Relaxed structures from a DFT study of C on O's site in a stack of amorphous HfO2 between Ru(0001) electrodes

They can include metastable forms and reference structures, such as a clean host or a free molecule. Learned potentials proposed many of the starting structures, and made any amorphous part.

A periodic cell (CHf43O85Ru75), relaxed in r2SCAN:
204
Lattice="9.7515 0 0 0.3751 9.7442 0 0.8912 0.2495 27.3937" pbc="T T T"
Ru 9.359 0.496 0.018
Ru 2.209 1.123 0.02
Ru 7.479 2.453 0.033
Ru 2.902 3.644 0.01
Ru 5.68 4.341 0.021
Ru 8.977 7.557 0.018
Ru 0.311 3 0.12
Ru 8.216 4.968 0.061
Ru 1.111 0.032 2.028
Ru 3.739 0.675 2.028
Ru 6.344 1.327 2.017
Ru 4.479 3.273 2.029
Ru 2.604 5.245 1.989
Ru 5.218 5.903 2.009
Ru 7.84 6.523 2.031
Ru 0.724 7.165 2.021
Ru 3.37 7.823 1.99
Ru 5.985 8.48 1.988
Ru 8.589 9.119 2.05
Ru 8.968 1.966 2.115
Ru 1.852 2.624 2.138
Ru 7.106 3.914 2.139
Ru 9.725 4.584 2.122
Ru 9.339 0.457 4.201
Ru 2.245 1.121 4.199
Ru 4.859 1.764 4.203
Ru 7.457 2.409 4.218
Ru 0.352 3.075 4.208
Ru 2.983 3.749 4.185
Ru 5.59 4.394 4.165
Ru 8.229 5.034 4.208
Ru 1.114 5.677 4.169
Ru 3.736 6.328 4.163
Ru 6.336 6.986 4.185
Ru 8.983 7.628 4.181
Ru 1.859 8.278 4.151
Ru 4.496 8.929 4.186
Ru 7.093 9.57 4.192
Ru 2.597 5.272 6.244
Ru 1.091 0.079 6.297
Ru 8.955 2 6.308
Ru 1.851 2.676 6.348
Ru 4.469 3.307 6.316
Ru 7.841 6.56 6.264
Ru 0.714 7.202 6.316
Ru 3.343 7.852 6.289
Ru 3.722 0.704 6.351
Ru 6.34 1.363 6.385
Ru 7.094 3.964 6.363
Ru 9.715 4.605 6.358
Ru 5.214 5.905 6.354
Ru 5.95 8.516 6.389
Ru 8.593 9.145 6.367
Ru 1.834 8.337 8.306
Ru 9.342 0.494 8.354
Ru 2.259 1.174 8.42
Ru 4.861 1.828 8.412
Ru 7.466 2.471 8.408
Ru 10.038 3.032 8.398
Ru 2.993 3.778 8.416
Ru 5.627 4.373 8.416
Ru 8.194 5.091 8.445
Ru 1.034 5.72 8.424
Ru 6.347 6.998 8.422
Ru 8.982 7.614 8.397
Ru 4.454 8.956 8.437
Ru 3.776 6.428 8.455
Ru 7.101 9.623 8.471
C 2.56 5.353 9.569
O 7.755 6.75 10.065
O 9.324 2.384 10.329
O 2.476 1.346 10.471
O 7.331 9.593 10.606
Hf 2.014 7.396 10.811
Hf 3.39 3.133 11.05
Hf 9.538 4.365 11.062
Hf 6.154 5.704 11.14
Hf 5.357 9.558 11.188
O 10.331 8.969 11.439
Hf 0.783 1.166 11.5
O 10.047 6.412 11.487
O 3.483 8.671 11.531
O 4.875 1.823 11.624
O 4.312 4.915 11.613
Hf 8.41 8.155 11.603
O 7.624 4.434 11.699
O 1.466 3.37 11.774
O 6.179 7.707 11.901
O 2.492 6.714 12.748
O 2.074 1.021 13.206
O 9.483 1.862 13.163
O 5.976 5.562 13.22
O 8.314 6.799 13.209
O 3.357 3.233 13.28
O 9.637 4.459 13.264
O 5.125 9.689 13.442
O 7.935 9.289 13.457
Hf 3.138 8.768 13.615
Hf 3.938 5.344 13.677
Hf 10.376 6.397 13.687
Hf 4.902 1.992 13.768
O 6.808 2.527 13.797
Hf 7.659 4.513 13.906
Hf 1.36 2.908 14.018
Hf 6.484 7.578 14.079
O 1.164 8.329 14.242
O 4.428 7.264 14.324
Hf 8.259 1.099 14.568
O 1.973 5.058 14.627
O 4.74 4.136 15.124
O 7.127 5.989 15.308
O 8.623 3.459 15.382
O 9.668 6.265 15.612
O 3.133 9.364 15.613
O 4.579 1.572 15.71
O 10.103 1.1 15.788
O 6.474 8.435 15.926
O 2.047 3.009 16.014
Hf 1.234 8.742 16.244
O 7.351 1.388 16.328
O 8.973 8.714 16.465
Hf 4.94 9.486 16.585
Hf 1.253 5.135 16.735
Hf 4.081 3.292 16.801
O 2.191 7.059 16.772
Hf 8.069 6.839 16.909
Hf 7.877 3.216 17.241
Hf 1.165 1.87 17.594
O 9.96 3.611 17.724
O 3.058 4.839 17.698
O 5.284 6.474 17.731
O 5.789 3.423 17.866
O 7.652 5.104 17.878
Hf 8.045 9.841 17.957
O 5.701 0.551 18.115
O 3.133 1.836 18.145
O 9.876 6.212 18.167
O 3.953 8.888 18.206
O 1.082 9.671 18.185
Hf 3.447 6.919 18.338
O 8.395 1.888 18.638
O 7.57 7.975 18.566
Hf 5.954 5.148 19.019
Hf 4.35 0.774 19.637
O 2.34 7.573 19.951
Hf 9.597 5.545 20.082
O 4.25 6.037 20.095
O 8.628 9.692 20.113
O 1.605 4.745 20.293
O 7.295 6.112 20.28
Hf 10.749 9.054 20.269
O 8.415 3.907 20.421
O 5.494 8.722 20.436
O 10.346 1.546 20.562
O 6.122 1.396 20.736
O 5.556 4.044 20.725
O 9.507 7.478 20.725
Hf 7.417 8.088 20.716
Hf 8.284 1.969 20.841
O 3.176 9.728 20.784
O 3.585 2.438 20.911
Hf 3.266 4.544 21.299
Hf 3.941 7.771 21.382
Hf 6.94 5.009 22.022
Hf 1.993 1.448 22.086
O 5.816 6.834 22.213
Hf 5.289 2.393 22.277
O 1.26 9.284 22.301
O 2.891 6.235 22.421
O 7.256 3.02 22.537
O 8.865 5.567 22.464
O 2.011 3.46 22.729
O 8.776 1.23 22.796
O 7.625 8.566 22.787
O 4.753 4.247 22.982
O 3.951 1.146 23.056
O 4.021 8.341 23.378
Hf 9.377 9.085 23.587
O 10.31 7.351 24.013
O 6.921 5.385 24.122
Hf 6.141 7.514 24.124
O 1.676 1.319 24.194
Hf 2.588 6.907 24.287
Hf 7.957 2.206 24.416
Hf 9.071 5.785 24.436
O 9.32 3.669 24.509
O 5.959 2.389 24.573
Hf 1.615 3.287 24.698
Hf 3.824 9.963 24.762
Hf 5.297 4.339 24.977
O 1.536 5.364 25.107
O 4.54 6.345 25.062
O 8.448 0.394 25.23
O 7.907 7.41 25.198
O 5.627 9.144 25.255
O 3.505 3.563 25.353
O 2.476 8.605 25.374
Ru 5.78 2.04 27.328
Ru 1.914 5.826 27.325
Ru 4.617 6.509 27.288
Ru 7.331 7.179 27.288
Ru 5.408 9.167 27.319
Ru 8.069 9.849 27.314
Ru 2.722 8.521 27.384

A periodic cell (CHf43O85Ru75), relaxed in r2SCAN:
204
Lattice="9.7515 0 0 0.3751 9.7442 0 0.8912 0.2495 27.3937" pbc="T T T"
Ru 9.458 0.54 0.017
Ru 2.294 1.15 0.004
Ru 7.578 2.488 0.016
Ru 2.989 3.678 0.008
Ru 5.774 4.375 0.009
Ru 9.072 7.595 0.015
Ru 0.405 3.043 0.125
Ru 8.31 5 0.057
Ru 1.213 0.067 2.026
Ru 3.831 0.711 2.01
Ru 6.438 1.365 2.003
Ru 4.573 3.311 2.017
Ru 2.697 5.282 1.996
Ru 5.313 5.935 1.998
Ru 7.935 6.559 2.029
Ru 0.823 7.197 2.016
Ru 3.463 7.858 1.978
Ru 6.079 8.517 1.976
Ru 8.684 9.155 2.036
Ru 9.062 2.005 2.106
Ru 1.942 2.66 2.136
Ru 7.2 3.952 2.139
Ru 9.825 4.621 2.126
Ru 9.444 0.5 4.198
Ru 2.335 1.145 4.187
Ru 4.958 1.8 4.18
Ru 7.554 2.45 4.213
Ru 0.445 3.116 4.236
Ru 3.076 3.781 4.195
Ru 5.685 4.433 4.166
Ru 8.313 5.074 4.195
Ru 1.205 5.723 4.193
Ru 3.831 6.367 4.152
Ru 6.441 7.03 4.171
Ru 9.075 7.676 4.165
Ru 1.952 8.323 4.164
Ru 4.585 8.974 4.167
Ru 7.191 9.614 4.176
Ru 1.188 0.116 6.344
Ru 3.816 0.756 6.342
Ru 9.052 2.034 6.304
Ru 1.937 2.702 6.343
Ru 4.59 3.334 6.27
Ru 2.717 5.327 6.282
Ru 5.314 5.935 6.303
Ru 7.954 6.6 6.263
Ru 0.803 7.282 6.284
Ru 3.429 7.892 6.277
Ru 6.049 8.564 6.337
Ru 6.44 1.408 6.387
Ru 7.197 3.992 6.368
Ru 9.797 4.644 6.35
Ru 8.684 9.195 6.375
Ru 9.427 0.555 8.384
Ru 2.331 1.174 8.428
Ru 4.944 1.894 8.409
Ru 7.586 2.511 8.432
Ru 3.059 3.84 8.381
Ru 5.647 4.43 8.402
Ru 8.24 5.153 8.429
Ru 1.262 5.745 8.395
Ru 3.857 6.449 8.387
Ru 6.437 7.05 8.365
Ru 9.085 7.651 8.361
Ru 1.943 8.294 8.36
Ru 4.531 8.98 8.371
Ru 0.45 3.169 8.502
Ru 7.15 9.652 8.455
C 1.679 4.363 9.762
O 7.682 6.707 10.08
O 9.243 2.331 10.347
O 2.238 1.383 10.507
O 7.085 9.644 10.575
Hf 2.337 6.791 10.949
Hf 5.979 5.714 11.039
Hf 5.078 9.501 11.06
Hf 3.079 3.13 11.168
Hf 9.535 4.315 11.164
O 4.663 1.75 11.505
O 3.747 5.401 11.495
O 10.176 6.269 11.523
Hf 8.188 8.233 11.51
O 3.255 8.538 11.529
O 9.969 9.076 11.48
O 7.467 4.458 11.6
Hf 0.599 1.135 11.687
O 5.953 7.68 11.791
O 1.256 3.207 12.177
O 5.695 5.474 13.088
O 8.147 6.812 13.069
O 2.226 6.888 13.104
O 3.587 3.394 13.17
O 1.961 1.013 13.297
O 9.367 4.5 13.266
O 9.2 1.678 13.377
O 7.629 9.204 13.413
O 4.928 9.598 13.389
Hf 4.811 1.895 13.635
Hf 2.934 8.821 13.641
O 6.561 2.687 13.843
Hf 7.397 4.473 13.776
Hf 3.677 5.405 13.83
Hf 10.095 6.451 13.76
Hf 6.266 7.57 13.94
O 4.306 7.295 14.339
O 10.482 8.568 14.339
Hf 0.833 2.918 14.359
O 1.66 4.961 14.625
Hf 8.386 0.455 14.746
O 6.978 5.983 15.165
O 8.838 3.622 15.417
O 4.422 4.499 15.395
O 4.438 1.64 15.629
O 2.978 9.285 15.654
O 9.578 6.452 15.766
O 10.105 1.118 15.945
O 6.349 8.427 15.861
O 7.393 1.386 16.222
O 1.946 3.038 16.17
Hf 1.171 8.566 16.382
O 8.831 8.777 16.43
Hf 4.826 9.541 16.514
O 2.288 6.946 16.673
Hf 1.171 5.115 16.823
Hf 7.731 6.903 16.805
Hf 3.998 3.299 16.852
Hf 7.929 3.209 17.166
O 5.383 6.436 17.71
Hf 1.101 1.831 17.779
O 5.824 3.417 17.804
O 2.987 4.798 17.848
O 7.707 5.135 17.774
O 9.921 3.609 17.873
O 5.647 0.589 18.031
Hf 7.962 9.868 17.976
O 3.102 1.755 18.189
O 3.974 8.83 18.156
O 1.043 9.548 18.207
O 10.062 6.224 18.307
Hf 3.504 6.841 18.31
O 8.406 1.864 18.599
O 7.534 7.985 18.554
Hf 6.035 5.084 19.008
Hf 4.361 0.747 19.629
O 2.405 7.521 19.934
Hf 9.651 5.502 20.127
O 4.331 6.004 20.068
O 8.644 9.663 20.101
O 7.358 6.075 20.259
Hf 1.03 8.976 20.27
O 8.409 3.87 20.396
O 1.63 4.665 20.385
O 5.533 8.707 20.409
O 10.407 1.51 20.453
O 6.164 1.378 20.698
O 5.601 4.004 20.712
Hf 7.445 8.048 20.718
Hf 8.318 1.931 20.828
O 9.53 7.454 20.778
O 3.209 9.687 20.774
O 3.63 2.4 20.895
Hf 3.331 4.513 21.291
Hf 3.999 7.739 21.359
Hf 6.99 4.969 22.013
Hf 2.024 1.418 22.067
O 5.898 6.821 22.185
Hf 5.334 2.358 22.261
O 1.305 9.271 22.284
O 2.968 6.205 22.408
O 7.299 2.972 22.528
O 8.918 5.515 22.453
O 2.088 3.416 22.735
O 8.875 1.227 22.771
O 7.649 8.589 22.769
O 3.984 1.121 23.033
O 4.823 4.216 22.97
O 4.074 8.319 23.354
Hf 9.415 9.059 23.567
O 10.371 7.331 23.975
O 6.982 5.361 24.11
Hf 6.202 7.5 24.113
O 1.724 1.288 24.188
Hf 2.649 6.883 24.272
Hf 8.019 2.185 24.409
Hf 9.138 5.764 24.428
O 9.385 3.644 24.501
O 6.019 2.371 24.587
Hf 1.679 3.257 24.694
Hf 3.876 9.938 24.747
Hf 5.361 4.322 24.974
O 4.606 6.332 25.042
O 1.59 5.345 25.085
O 8.482 0.369 25.197
O 7.98 7.404 25.154
O 5.685 9.133 25.231
O 3.566 3.551 25.355
O 2.543 8.574 25.368
Ru 5.881 2.07 27.306
Ru 2.008 5.857 27.323
Ru 4.71 6.531 27.275
Ru 7.426 7.211 27.275
Ru 5.496 9.2 27.301
Ru 8.163 9.882 27.299
Ru 2.81 8.548 27.38

A periodic cell (Hf43O86Ru75), relaxed in r2SCAN:
204
Lattice="9.7515 0 0 0.3751 9.7442 0 0.8912 0.2495 27.3937" pbc="T T T"
Ru 9.382 0.479 0.023
Ru 2.238 1.09 0.018
Ru 7.505 2.421 0.022
Ru 8.232 4.945 0.045
Ru 9.001 7.532 0.021
Ru 1.846 8.228 -0.001
Ru 0.327 2.979 0.116
Ru 3.766 0.646 2.02
Ru 6.369 1.307 2.018
Ru 4.507 3.254 2.013
Ru 2.629 5.22 1.983
Ru 5.246 5.876 1.983
Ru 7.862 6.498 2.024
Ru 0.745 7.135 2.025
Ru 3.399 7.796 1.985
Ru 6.014 8.454 1.981
Ru 8.617 9.094 2.048
Ru 1.515 9.749 2.035
Ru 8.993 1.945 2.114
Ru 1.876 2.6 2.136
Ru 7.13 3.898 2.137
Ru 9.753 4.561 2.115
Ru 9.374 0.435 4.193
Ru 2.276 1.097 4.185
Ru 4.889 1.751 4.187
Ru 7.484 2.397 4.209
Ru 0.379 3.056 4.21
Ru 3.019 3.72 4.175
Ru 5.622 4.371 4.173
Ru 8.258 5.007 4.198
Ru 1.139 5.657 4.17
Ru 3.776 6.304 4.155
Ru 6.365 6.962 4.177
Ru 9.016 7.603 4.181
Ru 1.887 8.251 4.154
Ru 4.528 8.899 4.174
Ru 7.123 9.55 4.178
Ru 2.633 5.264 6.229
Ru 3.763 0.673 6.329
Ru 8.988 1.984 6.3
Ru 1.887 2.649 6.328
Ru 4.502 3.28 6.325
Ru 7.867 6.533 6.259
Ru 0.748 7.179 6.316
Ru 3.383 7.837 6.284
Ru 8.634 9.125 6.348
Ru 1.499 9.795 6.288
Ru 6.379 1.348 6.367
Ru 7.136 3.941 6.381
Ru 9.746 4.602 6.363
Ru 5.255 5.898 6.366
Ru 5.989 8.493 6.371
Ru 9.373 0.484 8.346
Ru 2.978 3.778 8.315
Ru 1.886 8.317 8.311
Ru 2.294 1.137 8.392
Ru 4.886 1.734 8.377
Ru 7.532 2.425 8.404
Ru 10.103 3.039 8.386
Ru 5.582 4.361 8.444
Ru 8.271 5.087 8.423
Ru 1.171 5.682 8.429
Ru 3.736 6.342 8.398
Ru 6.416 7.005 8.411
Ru 9.025 7.607 8.378
Ru 4.5 8.924 8.419
Ru 7.146 9.605 8.459
O 7.877 6.791 10.049
O 2.598 5.498 10.066
O 9.366 2.43 10.26
O 2.597 1.367 10.418
O 5.074 4.417 10.502
O 7.407 9.627 10.591
Hf 2.12 7.398 10.835
Hf 3.483 3.165 10.96
Hf 9.717 4.396 11.118
Hf 6.372 5.744 11.102
Hf 5.411 9.597 11.199
Hf 0.852 1.237 11.4
O 10.147 6.447 11.531
O 10.43 9.004 11.509
Hf 8.512 8.216 11.572
O 3.542 8.737 11.565
O 4.862 1.821 11.663
O 1.537 3.301 11.741
O 7.802 4.473 11.733
O 6.235 7.767 11.878
O 2.643 6.735 12.775
O 9.33 1.84 12.934
O 3.703 3.744 12.927
O 5.853 5.55 13.064
O 2.184 1.187 13.246
O 8.33 6.784 13.18
O 9.796 4.49 13.336
O 7.96 9.263 13.391
O 5.187 9.765 13.478
Hf 3.195 8.829 13.642
Hf 4.793 2.184 13.768
O 6.708 2.621 13.755
Hf 0.718 6.48 13.758
Hf 7.722 4.631 13.87
Hf 3.955 5.477 14.023
Hf 6.534 7.674 13.998
Hf 1.069 2.655 14.207
Hf 8.108 1.175 14.409
O 1.285 8.34 14.373
O 4.517 7.419 14.477
O 2.119 5.478 14.886
O 4.726 4.068 15.191
O 7.012 6.038 15.217
O 9.999 1.114 15.315
O 8.596 3.404 15.265
O 9.527 6.139 15.605
O 3.236 9.493 15.602
O 4.628 1.585 15.752
O 2.081 3.145 15.86
O 6.692 8.493 15.898
O 7.456 1.339 16.338
Hf 1.368 9.166 16.361
Hf 5.06 9.473 16.536
O 9.176 8.66 16.671
Hf 3.929 3.225 16.839
Hf 1.204 5.236 16.785
Hf 8.008 6.896 16.846
O 1.975 7.282 16.936
Hf 7.88 3.199 17.184
O 9.932 3.56 17.612
O 3.062 4.948 17.653
O 7.58 5.11 17.724
O 5.286 6.603 17.686
O 5.733 3.435 17.827
Hf 8.137 9.864 17.99
O 5.724 0.553 18.122
O 3.911 9.007 18.142
O 0.698 0.33 18.308
O 9.821 6.095 18.316
Hf 3.419 7.006 18.286
O 3.067 2.025 18.397
O 7.547 8.009 18.563
O 8.286 1.989 18.755
Hf 1.128 2.354 18.856
Hf 5.908 5.158 18.913
Hf 4.36 0.737 19.639
O 2.275 7.54 19.924
O 4.171 5.99 20.011
O 1.576 4.25 20.084
O 8.636 9.691 20.144
Hf 9.644 5.505 20.214
O 7.333 6.051 20.202
Hf 10.723 9.038 20.314
O 5.449 8.663 20.384
O 8.475 3.871 20.479
O 10.321 1.621 20.666
O 5.528 4.044 20.659
Hf 7.393 8.037 20.656
O 6.083 1.342 20.806
O 9.491 7.473 20.768
O 3.131 9.697 20.783
Hf 8.129 1.946 20.924
O 3.596 2.357 20.998
Hf 3.309 4.456 21.253
Hf 3.913 7.712 21.353
Hf 6.911 4.979 21.967
O 5.771 6.774 22.131
Hf 2.034 1.373 22.224
O 2.79 6.143 22.307
O 1.182 9.307 22.306
Hf 5.252 2.334 22.381
O 8.852 5.552 22.422
O 7.209 3.021 22.547
O 2.007 3.394 22.741
O 7.518 8.547 22.722
O 8.652 1.161 22.825
O 4.709 4.208 22.936
O 3.929 1.066 23.141
O 3.953 8.267 23.316
Hf 9.248 9.006 23.605
O 10.304 7.314 23.925
O 6.894 5.374 24.063
Hf 6.119 7.471 24.067
Hf 2.561 6.846 24.22
O 1.652 1.268 24.256
O 9.305 3.636 24.437
Hf 9.067 5.754 24.416
Hf 7.931 2.177 24.476
O 5.925 2.366 24.548
Hf 1.588 3.261 24.746
Hf 3.782 9.895 24.871
Hf 5.292 4.342 24.99
O 4.515 6.311 25.008
O 1.492 5.338 25.064
O 7.931 7.428 25.068
O 8.383 0.336 25.235
O 5.596 9.064 25.223
O 3.495 3.586 25.326
O 2.466 8.494 25.376
Ru 5.795 2.005 27.328
Ru 1.938 5.808 27.326
Ru 4.629 6.478 27.275
Ru 7.359 7.163 27.264
Ru 5.432 9.133 27.309
Ru 8.094 9.825 27.311
Ru 3.806 3.869 27.388
Ru 6.592 4.562 27.385
